Relaxed point defects in ScMo2N3 (R32)

Each is one defect in a periodic cell, named by the atoms that it adds and removes. Nearby atoms may have rearranged, and its site needn't be the most stable one. Unless it was free, the lattice is the bulk crystal's, which may come from another functional.

One interstitial H atom (HMo16N24Sc8), relaxed in r2SCAN with the lattice free:
49
Lattice="5.0364 2.9158 -11.2877 -5.0364 2.9158 -11.2877 0 -0.0071 16.9297" pbc="T T T"
N -0.848 4.352 -15.515
Mo 2.495 4.367 -14.109
N -0.887 4.369 -12.691
N -3.361 2.89 -9.867
N -0.849 4.39 -9.867
N 1.635 2.889 -9.84
Mo -0.022 2.906 -8.462
Mo 5.008 2.908 -8.466
Sc 2.493 4.366 -8.458
N -0.846 4.322 -7.051
N -3.399 2.902 -7.043
N 1.633 2.909 -7.048
Sc 2.497 1.465 -5.637
Mo -0.02 2.904 -5.631
Mo 5.013 2.903 -5.633
Mo -2.558 4.307 -5.641
Mo 2.501 4.361 -5.643
N -0.848 1.429 -4.223
N -3.369 2.922 -4.232
N 1.67 2.929 -4.227
N -0.879 4.341 -4.22
Mo 2.497 1.455 -2.821
Sc -0.018 2.908 -2.815
Sc 5.01 2.908 -2.815
Mo 2.497 4.36 -2.809
N -0.879 1.475 -1.411
N -3.369 2.894 -1.399
N 1.67 2.886 -1.404
N -0.848 4.387 -1.408
Mo -2.558 1.509 0.01
Mo 2.501 1.454 0.012
Mo -0.02 2.912 0
Mo 5.013 2.913 0.002
Sc 2.497 4.35 0.006
N -0.846 1.494 1.42
N -3.399 2.914 1.412
N 1.633 2.907 1.417
Sc 2.493 1.449 2.827
Mo -0.022 2.909 2.831
Mo 5.008 2.908 2.835
N -0.849 1.426 4.236
N -3.361 2.926 4.236
N 1.635 2.927 4.209
Sc -5.002 2.904 5.649
Sc -0.027 2.904 5.649
H 3.268 2.904 5.649
N -0.887 1.447 7.061
Mo 2.495 1.448 8.478
N -0.848 1.464 9.884
